Relaxed structures: F-43m CdTe(110) on P212121 Rb2S5(001)

3 cells of CdTe(110) on 2 of Rb2S5(001), with [001] along [100]; the film is strained by +0.5% and −1.5% in the plane and +0.4% along its normal. The learned potential PET-MAD placed the film on the substrate, for up to three pairs of terminations. DFT then relaxed up to 6 Å on each side of the interface, with the rest of the substrate held and the rest of the film rigid, and the same atoms of each slab alone.

The interface (30 Cd, 24 Rb, 60 S and 30 Te atoms), relaxed in r2SCAN+rVV10:
144
Lattice="6.5602 0 0 0 13.6381 0 0 0 61.44" pbc="T T F"
S 6.136 2.663 6.706
S 6.136 9.482 6.706
S 2.946 1.645 7.28
Rb 2.837 5.051 7.262
S 2.946 8.464 7.28
Rb 2.837 11.87 7.262
S 4.925 1.186 7.503
S 4.925 8.005 7.503
S 6.139 4.337 7.978
S 6.139 11.156 7.978
S 0.661 3.999 9.682
S 0.661 10.818 9.682
Rb 0.779 0.574 9.845
Rb 0.779 7.393 9.845
Rb 4.062 2.841 10.364
Rb 4.062 9.66 10.364
S 3.905 6.255 10.568
S 3.905 13.073 10.568
S 2.83 5.952 12.289
S 2.83 12.771 12.289
S 1.687 2.273 12.741
S 1.687 9.092 12.741
S 6.284 1.704 12.834
S 6.284 8.524 12.834
Rb 6.059 5.131 12.963
Rb 6.059 11.95 12.963
S 2.916 0.791 13.535
S 2.916 7.61 13.535
S 3.644 4.201 15.443
S 3.644 11.02 15.443
Rb 0.501 1.721 16.014
Rb 0.501 8.54 16.014
S 0.276 5.114 16.143
S 0.276 11.933 16.143
S 4.873 5.682 16.236
S 4.873 12.502 16.236
S 3.73 2.542 16.689
S 3.73 9.361 16.689
S 2.676 2.856 18.413
S 2.676 9.676 18.413
Rb 2.497 6.267 18.607
Rb 2.497 13.086 18.607
Rb 5.777 3.961 19.116
Rb 5.777 10.78 19.116
S 5.956 0.553 19.31
S 5.956 7.372 19.31
S 0.45 0.867 21.035
S 0.45 7.687 21.035
S 1.593 4.546 21.487
S 1.593 11.365 21.487
S 3.556 5.114 21.58
S 3.556 11.934 21.58
Rb 3.781 1.688 21.709
Rb 3.781 8.507 21.709
S 0.364 6.028 22.28
S 0.364 12.847 22.28
S 6.196 2.618 24.189
S 6.196 9.437 24.189
Rb 2.779 5.098 24.759
Rb 2.779 11.917 24.759
S 3.004 1.705 24.889
S 3.004 8.524 24.889
S 4.967 1.137 24.982
S 4.967 7.956 24.982
S 6.11 4.277 25.435
S 6.11 11.096 25.435
S 0.569 3.934 27.186
S 0.62 10.803 27.161
Rb 0.796 7.378 27.274
Rb 0.783 0.561 27.456
Rb 4.026 2.846 27.89
S 3.888 6.257 27.904
Rb 4.051 9.671 27.868
S 3.947 13.104 28.129
S 2.701 5.659 29.466
S 2.877 12.839 29.867
S 6.337 8.505 30.211
S 1.68 2.325 30.343
S 1.8 8.793 30.314
Rb 5.978 5.24 30.386
Rb 6.123 11.861 30.496
S 6.319 1.737 30.786
S 2.735 7.081 31.006
S 2.97 0.893 31.087
Cd 6.077 1.79 33.515
Te 4.486 4.108 33.503
Te 4.65 8.626 33.563
Te 4.669 12.999 33.63
Cd 5.913 6.313 34.364
Cd 6.033 10.783 34.53
Te 1.309 1.784 35.819
Cd 3.189 8.547 35.929
Cd 3.139 3.915 35.958
Cd 3.149 13.311 35.953
Te 1.524 6.274 36.053
Te 1.644 10.892 36.158
Cd 6.408 1.764 38.305
Te 4.737 4.037 38.304
Cd 6.408 6.31 38.305
Te 4.737 8.583 38.304
Cd 6.408 10.857 38.305
Te 4.737 13.129 38.304
Te 1.457 1.764 40.622
Cd 3.128 4.037 40.623
Te 1.457 6.31 40.622
Cd 3.128 8.583 40.623
Te 1.457 10.856 40.622
Cd 3.128 13.129 40.623
Cd 6.408 1.764 42.941
Te 4.737 4.037 42.94
Cd 6.408 6.31 42.941
Te 4.737 8.583 42.94
Cd 6.408 10.857 42.941
Te 4.737 13.129 42.94
Te 1.457 1.764 45.257
Cd 3.128 4.037 45.258
Te 1.457 6.31 45.257
Cd 3.128 8.583 45.258
Te 1.457 10.856 45.257
Cd 3.128 13.129 45.258
Cd 6.408 1.764 47.576
Te 4.737 4.037 47.575
Cd 6.408 6.31 47.576
Te 4.737 8.583 47.575
Cd 6.408 10.857 47.576
Te 4.737 13.129 47.575
Te 1.457 1.764 49.893
Cd 3.128 4.037 49.894
Te 1.457 6.31 49.893
Cd 3.128 8.583 49.894
Te 1.457 10.856 49.893
Cd 3.128 13.129 49.894
Te 4.799 4.051 52.159
Te 4.799 8.597 52.159
Te 4.799 13.143 52.159
Cd 6.481 1.779 52.299
Cd 6.481 6.325 52.299
Cd 6.481 10.871 52.299
Cd 2.653 4.053 53.903
Cd 2.653 8.599 53.903
Cd 2.653 13.145 53.903
Te 1.312 1.779 54.729
Te 1.312 6.325 54.729
Te 1.312 10.871 54.729

The strained slab of F-43m CdTe(110) alone (30 Cd and 30 Te atoms), relaxed in r2SCAN+rVV10:
60
Lattice="6.5602 0 0 0 13.6381 0 0 0 34.56" pbc="T T F"
Te 4.59 4.039 6.651
Te 4.588 8.585 6.65
Te 4.589 13.13 6.651
Cd 5.936 1.766 7.471
Cd 5.936 6.314 7.47
Cd 5.936 10.859 7.471
Cd 3.201 4.035 9.081
Cd 3.201 8.58 9.081
Cd 3.2 13.126 9.081
Te 1.518 1.761 9.221
Te 1.517 6.306 9.221
Te 1.517 10.852 9.222
Cd 6.408 1.75 11.485
Te 4.737 4.022 11.484
Cd 6.408 6.296 11.485
Te 4.737 8.568 11.484
Cd 6.408 10.842 11.485
Te 4.737 13.114 11.484
Te 1.457 1.749 13.802
Cd 3.128 4.023 13.803
Te 1.457 6.295 13.802
Cd 3.128 8.569 13.803
Te 1.457 10.841 13.802
Cd 3.128 13.115 13.803
Cd 6.408 1.75 16.121
Te 4.737 4.022 16.12
Cd 6.408 6.296 16.121
Te 4.737 8.568 16.12
Cd 6.408 10.842 16.121
Te 4.737 13.114 16.12
Te 1.457 1.749 18.438
Cd 3.128 4.023 18.439
Te 1.457 6.295 18.438
Cd 3.128 8.569 18.439
Te 1.457 10.841 18.438
Cd 3.128 13.115 18.439
Cd 6.408 1.75 20.757
Te 4.737 4.022 20.756
Cd 6.408 6.296 20.757
Te 4.737 8.568 20.756
Cd 6.408 10.842 20.757
Te 4.737 13.114 20.756
Te 1.457 1.749 23.073
Cd 3.128 4.023 23.075
Te 1.457 6.295 23.073
Cd 3.128 8.569 23.075
Te 1.457 10.841 23.073
Cd 3.128 13.115 23.075
Te 4.799 4.036 25.339
Te 4.799 8.582 25.339
Te 4.799 13.128 25.339
Cd 6.481 1.764 25.48
Cd 6.481 6.31 25.48
Cd 6.481 10.856 25.48
Cd 2.653 4.038 27.084
Cd 2.653 8.584 27.084
Cd 2.653 13.13 27.084
Te 1.312 1.764 27.91
Te 1.312 6.31 27.91
Te 1.312 10.856 27.91
